Relaxed structures from a DFT study of N on As's site at the As core of the Lomer edge dislocation in GaAs (F-43m)

They can include metastable forms and reference structures, such as a clean host or a free molecule. Learned potentials proposed many of the starting structures, and made any amorphous part.

The defect in the perfect supercell (As287Ga288N), relaxed in r2SCAN:
576
Lattice="20.8284 -19.6372 0 20.8284 19.6372 0 0 0 16.0337" pbc="T T T"
As 20.82 -17.189 -0.001
As 23.142 -13.912 -0.001
Ga 18.513 -13.096 -0.001
Ga 25.457 -13.089 -0.002
As 11.573 -10.64 0
As 18.515 -10.64 -0.001
Ga 13.887 -9.82 0
Ga 20.829 -9.819 0
As 13.887 -7.364 0
As 20.831 -7.363 0
Ga 9.256 -6.547 0
Ga 16.201 -6.544 0
Ga 23.147 -6.545 0
As 9.255 -4.091 0
As 16.203 -4.089 0.001
As 23.154 -4.091 0.001
Ga 4.619 -3.275 0
Ga 11.57 -3.271 0
Ga 18.519 -3.269 0.001
Ga 25.471 -3.275 0
As 4.624 -0.819 -0.001
As 11.57 -0.816 0
As 18.515 -0.814 0
As 25.464 -0.82 -0.001
As 39.323 -0.826 -0.001
Ga 6.939 0.002 -0.001
Ga 13.885 0.005 0
Ga 20.831 0.001 0.001
As 27.776 2.449 -0.001
As 6.942 2.458 -0.001
As 13.884 2.461 0
As 20.829 2.456 0
Ga 9.256 3.281 -0.002
Ga 16.197 3.284 0
Ga 23.145 3.272 0
Ga 30.092 3.26 0
As 9.259 5.739 -0.001
As 16.196 5.742 -0.002
As 23.143 5.727 0
As 30.09 5.716 0.001
Ga 25.459 6.543 0.001
Ga 32.401 6.542 0
Ga 18.513 6.552 -0.001
As 18.511 9.006 -0.001
As 25.457 8.998 0.001
Ga 20.826 9.82 0
Ga 27.773 9.813 0
As 20.822 12.274 -0.001
As 27.771 12.269 0
Ga 16.185 13.102 0.006
Ga 23.137 13.089 -0.001
As 33.556 -4.09 1.905
Ga 19.668 -16.366 2.004
As 19.672 -13.911 2.003
As 26.613 -13.909 2.003
Ga 15.043 -13.097 2.003
Ga 21.986 -13.091 2.003
As 15.044 -10.641 2.003
As 21.99 -10.635 2.003
As 28.929 -10.633 2.003
Ga 10.415 -9.822 2.005
Ga 17.358 -9.82 2.004
Ga 24.305 -9.816 2.002
Ga 31.241 -9.806 2.005
As 10.414 -7.366 2.005
As 17.359 -7.364 2.004
As 24.309 -7.361 2.003
As 31.248 -7.355 1.996
Ga 12.729 -6.546 2.005
Ga 19.674 -6.544 2.005
Ga 26.625 -6.543 2.001
Ga 33.567 -6.534 1.999
As 5.779 -4.094 2.004
As 12.729 -4.09 2.005
As 19.678 -4.088 2.005
As 26.667 -4.09 1.983
Ga 8.095 -3.273 2.004
Ga 15.045 -3.27 2.005
Ga 21.995 -3.272 2.005
Ga 29.003 -3.277 1.967
Ga 35.864 -3.287 2
As 1.145 -0.821 2.001
As 8.097 -0.817 2.004
As 15.043 -0.814 2.005
As 21.991 -0.818 2.005
As 28.943 -0.829 1.992
As 35.865 -0.827 1.996
Ga 31.272 -0.068 1.967
Ga 3.462 -0.003 2.002
Ga 10.412 0.004 2.003
Ga 17.357 0.006 2.005
Ga 24.307 -0.001 2.003
Ga 38.173 -0.004 2.005
As 31.26 2.405 1.984
As 3.466 2.452 2.003
As 10.413 2.461 2.003
As 17.355 2.463 2.004
As 24.303 2.453 2.005
As 38.183 2.451 2.004
Ga 5.781 3.273 2.003
Ga 12.727 3.283 2.002
Ga 19.672 3.276 2.005
Ga 26.619 3.267 2.003
Ga 33.559 3.262 2.001
As 12.725 5.74 2.001
As 19.67 5.731 2.004
As 26.617 5.722 2.005
As 33.558 5.718 2.003
Ga 8.099 6.55 2.004
Ga 21.985 6.546 2.005
Ga 28.933 6.536 2.005
Ga 15.032 6.58 1.992
As 15.023 9.046 1.978
As 21.984 9.001 2.005
As 28.93 8.993 2.006
Ga 17.349 9.827 2
Ga 24.299 9.817 2.005
As 17.349 12.279 2.002
As 24.296 12.272 2.004
Ga 19.661 13.095 2
Ga 26.612 13.087 2.005
As 19.622 15.549 1.979
Ga 21.95 16.361 1.992
As 20.826 -17.183 4.008
Ga 23.14 -16.365 4.008
As 16.202 -13.911 4.008
As 23.142 -13.91 4.008
Ga 18.516 -13.091 4.008
Ga 25.456 -13.091 4.008
As 11.573 -10.643 4.008
As 18.517 -10.636 4.008
As 25.458 -10.636 4.008
Ga 13.887 -9.821 4.008
Ga 20.832 -9.816 4.008
Ga 27.772 -9.818 4.008
As 13.887 -7.365 4.008
As 20.835 -7.361 4.008
As 27.777 -7.364 4.007
Ga 30.093 -6.551 4.003
Ga 9.255 -6.548 4.009
Ga 16.202 -6.544 4.009
Ga 23.151 -6.544 4.007
As 9.252 -4.092 4.01
As 16.205 -4.088 4.01
As 23.17 -4.09 4.002
As 30.1 -4.098 4.001
As 37.019 -4.091 4.008
Ga 4.612 -3.275 4.004
Ga 11.568 -3.272 4.009
Ga 18.522 -3.268 4.011
Ga 25.494 -3.276 3.994
Ga 32.407 -3.278 3.961
As 4.621 -0.82 4.007
As 11.569 -0.815 4.008
As 18.516 -0.812 4.01
As 25.471 -0.823 4.004
As 32.411 -0.83 4.001
As 39.337 -0.819 4.007
Ga 6.936 -0.001 4.008
Ga 13.884 0.006 4.008
Ga 20.833 0.002 4.01
Ga 27.787 -0.01 4.003
Ga 34.722 -0.005 4.003
Ga 41.65 -0.001 4.008
As 27.781 2.444 4.004
As 34.717 2.45 4.007
As 6.939 2.454 4.008
As 13.882 2.462 4.007
As 20.83 2.457 4.01
Ga 30.102 3.24 3.995
Ga 9.253 3.275 4.008
Ga 16.194 3.289 4.004
Ga 23.146 3.271 4.01
Ga 37.029 3.272 4.008
As 9.255 5.73 4.008
As 16.19 5.749 3.999
As 23.143 5.727 4.01
As 30.095 5.702 4.002
Ga 25.459 6.541 4.01
Ga 32.403 6.538 4.007
Ga 11.568 6.552 4.008
Ga 18.51 6.552 4.007
As 11.569 9.006 4.007
As 18.507 9.006 4.005
As 25.456 8.997 4.01
Ga 13.881 9.83 4.006
Ga 20.822 9.822 4.006
Ga 27.773 9.81 4.011
As 13.882 12.282 4.008
As 20.82 12.277 4.005
As 27.77 12.267 4.01
Ga 16.196 13.094 4.009
Ga 23.135 13.091 4.006
As 23.12 15.546 3.999
Ga 18.502 16.364 4.006
Ga 19.67 -16.364 6.013
As 19.672 -13.91 6.013
As 26.613 -13.91 6.013
Ga 15.045 -13.093 6.013
Ga 21.986 -13.091 6.013
As 15.046 -10.637 6.013
As 21.988 -10.636 6.013
As 28.928 -10.636 6.013
Ga 17.36 -9.817 6.013
Ga 24.302 -9.818 6.013
As 10.414 -7.368 6.013
As 17.362 -7.362 6.013
As 24.306 -7.363 6.013
As 31.244 -7.363 6.013
Ga 12.728 -6.547 6.013
Ga 19.678 -6.543 6.013
Ga 26.623 -6.548 6.013
Ga 33.555 -6.539 6.013
As 5.769 -4.093 6.013
As 12.728 -4.09 6.013
As 19.689 -4.087 6.013
As 26.633 -4.094 6.012
As 33.551 -4.087 6.013
Ga 8.088 -3.274 6.013
Ga 15.044 -3.269 6.013
Ga 22.012 -3.273 6.013
Ga 28.947 -3.276 6.013
Ga 35.864 -3.274 6.013
As 1.151 -0.819 6.013
As 8.094 -0.819 6.013
As 15.042 -0.813 6.013
As 21.996 -0.818 6.013
As 28.939 -0.825 6.013
As 35.871 -0.82 6.013
Ga 3.465 -0.001 6.013
Ga 10.409 0.001 6.013
Ga 17.355 0.012 6.013
Ga 24.313 -0.006 6.013
Ga 31.253 -0.016 6.013
Ga 38.184 -0.001 6.013
As 24.308 2.45 6.013
As 31.253 2.438 6.013
As 3.468 2.454 6.013
As 10.411 2.457 6.013
As 17.351 2.47 6.013
As 38.185 2.454 6.013
Ga 5.783 3.273 6.013
Ga 12.724 3.279 6.013
Ga 19.67 3.278 6.013
Ga 26.625 3.263 6.013
Ga 33.563 3.266 6.013
As 12.725 5.733 6.013
As 19.666 5.733 6.013
As 26.619 5.718 6.013
As 33.56 5.722 6.013
Ga 8.098 6.547 6.013
Ga 21.983 6.548 6.013
Ga 28.939 6.521 6.013
Ga 15.038 6.556 6.013
As 15.037 9.01 6.013
As 21.979 9.004 6.013
As 28.933 8.982 6.013
Ga 10.414 9.821 6.013
Ga 17.353 9.822 6.013
Ga 24.296 9.818 6.013
Ga 31.244 9.813 6.013
As 17.353 12.275 6.013
As 24.293 12.274 6.013
Ga 19.666 13.093 6.013
Ga 26.609 13.089 6.013
As 19.66 15.547 6.013
Ga 21.974 16.363 6.013
As 20.826 -17.183 8.017
Ga 23.14 -16.365 8.017
As 16.202 -13.911 8.017
As 23.142 -13.91 8.017
Ga 18.516 -13.091 8.017
Ga 25.456 -13.091 8.017
As 11.573 -10.643 8.017
As 18.518 -10.636 8.017
As 25.458 -10.636 8.017
Ga 13.887 -9.821 8.017
Ga 20.832 -9.816 8.018
Ga 27.772 -9.818 8.017
As 13.887 -7.365 8.017
As 20.835 -7.361 8.017
As 27.776 -7.364 8.018
Ga 30.093 -6.551 8.022
Ga 9.255 -6.548 8.016
Ga 16.202 -6.544 8.016
Ga 23.151 -6.544 8.018
As 9.252 -4.092 8.016
As 16.205 -4.088 8.015
As 23.169 -4.09 8.023
As 30.1 -4.098 8.024
As 37.019 -4.091 8.017
Ga 4.612 -3.276 8.021
Ga 11.568 -3.272 8.016
Ga 18.522 -3.268 8.014
Ga 25.494 -3.276 8.031
As 4.621 -0.82 8.018
As 11.569 -0.815 8.017
As 18.516 -0.812 8.015
As 25.471 -0.822 8.021
As 32.411 -0.83 8.024
As 39.337 -0.819 8.018
Ga 6.936 -0.001 8.018
Ga 13.884 0.006 8.017
Ga 20.833 0.001 8.016
Ga 27.787 -0.01 8.022
Ga 34.723 -0.005 8.022
Ga 41.65 -0.001 8.017
As 27.781 2.444 8.021
As 34.717 2.45 8.018
As 6.939 2.454 8.018
As 13.882 2.462 8.018
As 20.83 2.457 8.015
Ga 30.102 3.24 8.031
Ga 9.254 3.275 8.017
Ga 16.194 3.289 8.021
Ga 23.146 3.271 8.015
Ga 37.029 3.272 8.017
As 9.255 5.73 8.017
As 16.19 5.749 8.026
As 23.143 5.727 8.015
As 30.095 5.702 8.023
Ga 25.459 6.541 8.015
Ga 32.403 6.538 8.018
Ga 11.568 6.552 8.017
Ga 18.51 6.552 8.018
As 11.569 9.006 8.018
As 18.507 9.006 8.02
As 25.456 8.997 8.015
Ga 13.881 9.83 8.02
Ga 20.822 9.822 8.019
Ga 27.773 9.81 8.014
As 13.882 12.282 8.018
As 20.82 12.277 8.02
As 27.77 12.267 8.015
Ga 16.196 13.094 8.016
Ga 23.135 13.091 8.018
As 23.12 15.546 8.026
Ga 18.502 16.364 8.02
Ga 32.408 -3.278 8.064
Ga 19.668 -16.366 10.021
As 19.672 -13.911 10.022
As 26.613 -13.909 10.022
Ga 15.043 -13.097 10.022
Ga 21.986 -13.091 10.022
As 15.044 -10.641 10.022
As 21.99 -10.635 10.022
As 28.93 -10.633 10.022
Ga 10.415 -9.822 10.02
Ga 17.358 -9.82 10.021
Ga 24.305 -9.816 10.023
Ga 31.241 -9.806 10.02
As 10.414 -7.366 10.02
As 17.359 -7.364 10.021
As 24.309 -7.361 10.023
As 31.248 -7.355 10.029
Ga 12.729 -6.546 10.021
Ga 19.674 -6.544 10.021
Ga 26.625 -6.543 10.024
Ga 33.567 -6.534 10.026
As 5.779 -4.094 10.021
As 12.729 -4.09 10.02
As 19.678 -4.088 10.02
As 26.667 -4.09 10.041
Ga 8.095 -3.273 10.021
Ga 15.045 -3.27 10.02
Ga 21.995 -3.272 10.02
Ga 35.864 -3.287 10.026
As 1.145 -0.821 10.024
As 8.097 -0.817 10.021
As 15.043 -0.814 10.021
As 21.991 -0.818 10.021
As 28.943 -0.829 10.033
As 35.865 -0.827 10.029
Ga 3.462 -0.003 10.023
Ga 10.412 0.004 10.022
Ga 17.357 0.006 10.02
Ga 24.307 -0.002 10.022
Ga 38.173 -0.004 10.02
As 31.26 2.405 10.041
As 3.466 2.452 10.023
As 10.413 2.46 10.022
As 17.355 2.463 10.021
As 24.303 2.453 10.02
As 38.183 2.451 10.022
Ga 5.781 3.273 10.022
Ga 12.727 3.283 10.023
Ga 19.672 3.276 10.021
Ga 26.619 3.267 10.022
Ga 33.559 3.262 10.024
As 12.726 5.74 10.024
As 19.67 5.731 10.021
As 26.617 5.723 10.02
As 33.558 5.718 10.022
Ga 8.099 6.55 10.021
Ga 21.985 6.546 10.02
Ga 28.933 6.536 10.02
Ga 15.032 6.58 10.034
As 15.023 9.046 10.047
As 21.984 9.001 10.02
As 28.93 8.993 10.02
Ga 17.349 9.827 10.025
Ga 24.299 9.817 10.02
As 17.349 12.279 10.024
As 24.296 12.272 10.021
Ga 19.661 13.095 10.025
Ga 26.612 13.087 10.02
As 19.622 15.548 10.047
Ga 21.95 16.361 10.034
As 33.556 -4.09 10.121
Ga 29.003 -3.277 10.059
Ga 31.272 -0.068 10.058
As 20.82 -17.189 12.027
Ga 23.137 -16.367 12.027
As 16.2 -13.917 12.027
As 23.142 -13.912 12.026
Ga 18.513 -13.096 12.026
Ga 25.457 -13.089 12.027
As 11.573 -10.64 12.025
As 18.515 -10.64 12.026
As 25.462 -10.635 12.027
Ga 13.887 -9.82 12.025
Ga 20.829 -9.819 12.025
Ga 27.778 -9.813 12.028
As 13.887 -7.364 12.025
As 20.831 -7.363 12.025
As 27.778 -7.361 12.028
Ga 9.256 -6.547 12.025
Ga 16.201 -6.544 12.025
Ga 23.147 -6.545 12.025
Ga 30.089 -6.537 12.038
As 9.254 -4.091 12.025
As 16.203 -4.089 12.025
As 23.154 -4.091 12.024
Ga 4.619 -3.275 12.025
Ga 11.57 -3.271 12.025
Ga 18.519 -3.269 12.025
Ga 25.471 -3.275 12.025
As 4.624 -0.819 12.026
As 11.57 -0.816 12.025
As 18.515 -0.814 12.025
As 25.464 -0.82 12.026
As 39.323 -0.826 12.027
Ga 6.939 0.002 12.026
Ga 13.885 0.005 12.025
Ga 20.831 0.001 12.025
Ga 27.78 -0.006 12.034
Ga 34.707 -0.006 12.038
Ga 41.643 -0.006 12.029
As 27.776 2.449 12.026
As 34.714 2.447 12.028
As 6.942 2.458 12.026
As 13.884 2.461 12.025
As 20.829 2.456 12.025
Ga 9.256 3.281 12.027
Ga 16.197 3.284 12.025
Ga 23.145 3.272 12.025
Ga 30.092 3.26 12.025
Ga 37.026 3.264 12.028
As 9.259 5.739 12.026
As 16.196 5.742 12.027
As 23.143 5.727 12.025
As 30.09 5.716 12.024
Ga 25.459 6.543 12.024
Ga 32.401 6.542 12.025
Ga 11.572 6.562 12.029
Ga 18.513 6.552 12.026
As 11.571 9.022 12.027
As 18.511 9.006 12.026
As 25.457 8.998 12.025
Ga 20.826 9.82 12.025
Ga 27.773 9.813 12.025
As 20.822 12.274 12.026
As 27.771 12.269 12.025
Ga 16.185 13.102 12.02
Ga 23.137 13.089 12.026
As 23.129 15.545 12.027
As 30.188 -4.094 12.083
As 36.924 -4.091 12.08
As 32.436 -0.913 12.083
Ga 13.862 9.889 12.061
As 13.851 12.372 12.08
Ga 18.441 16.363 12.061
Ga 32.584 -3.402 12.337
Ga 19.648 -16.39 14.029
As 19.661 -13.928 14.029
As 26.626 -13.894 14.029
Ga 15.043 -13.094 14.029
Ga 21.977 -13.101 14.029
As 15.044 -10.639 14.029
As 21.983 -10.644 14.029
As 28.961 -10.596 14.029
Ga 10.415 -9.822 14.029
Ga 17.358 -9.819 14.029
Ga 24.299 -9.822 14.029
Ga 31.285 -9.749 14.029
As 10.414 -7.366 14.029
As 17.359 -7.363 14.029
As 24.301 -7.366 14.03
As 31.309 -7.267 14.03
Ga 12.729 -6.546 14.029
Ga 19.674 -6.544 14.029
Ga 26.616 -6.547 14.029
Ga 33.557 -6.156 14.029
As 5.779 -4.093 14.029
As 12.729 -4.09 14.029
As 19.678 -4.088 14.03
As 26.624 -4.093 14.029
N 33.557 -4.09 14.03
Ga 35.506 -3.401 14.029
Ga 8.095 -3.273 14.029
Ga 15.044 -3.27 14.03
Ga 21.995 -3.272 14.03
Ga 28.942 -3.288 14.029
As 35.802 -0.912 14.029
As 1.151 -0.819 14.03
As 8.098 -0.817 14.03
As 15.043 -0.814 14.03
As 21.989 -0.817 14.03
As 28.942 -0.829 14.029
Ga 38.136 -0.063 14.03
Ga 3.467 0.002 14.029
Ga 10.412 0.003 14.029
Ga 17.357 0.006 14.029
Ga 24.304 -0.001 14.029
Ga 31.261 -0.008 14.029
As 31.248 2.445 14.029
As 38.158 2.409 14.03
As 3.473 2.458 14.029
As 10.413 2.459 14.029
As 17.355 2.463 14.029
As 24.302 2.453 14.029
Ga 5.789 3.284 14.029
Ga 12.727 3.281 14.03
Ga 19.672 3.276 14.029
Ga 26.618 3.269 14.029
Ga 33.558 3.269 14.029
As 12.727 5.737 14.03
As 19.671 5.731 14.029
As 26.616 5.724 14.029
As 33.558 5.724 14.03
Ga 21.986 6.546 14.029
Ga 28.933 6.536 14.029
Ga 8.115 6.576 14.029
Ga 15.037 6.564 14.029
As 15.039 9.024 14.03
As 21.984 9.001 14.029
As 28.931 8.993 14.029
Ga 17.356 9.832 14.029
Ga 24.299 9.816 14.029
As 17.343 12.283 14.03
As 24.297 12.271 14.029
Ga 19.659 13.088 14.029
Ga 26.612 13.088 14.029
As 19.649 15.542 14.03
Ga 21.969 16.364 14.029
Ga 32.584 -3.402 15.722
Ga 23.137 -16.367 16.032
As 16.2 -13.917 16.032
As 25.462 -10.635 16.032
Ga 27.778 -9.813 16.031
As 27.778 -7.361 16.031
Ga 30.089 -6.537 16.021
As 30.188 -4.094 15.976
As 36.924 -4.091 15.979
As 32.436 -0.913 15.976
Ga 27.78 -0.006 16.025
Ga 34.707 -0.006 16.021
Ga 41.643 -0.006 16.03
As 34.714 2.447 16.031
Ga 37.026 3.264 16.031
Ga 11.572 6.562 16.03
As 11.571 9.022 16.032
Ga 13.862 9.89 15.998
As 13.851 12.372 15.979
As 23.129 15.545 16.032
Ga 18.441 16.363 15.998
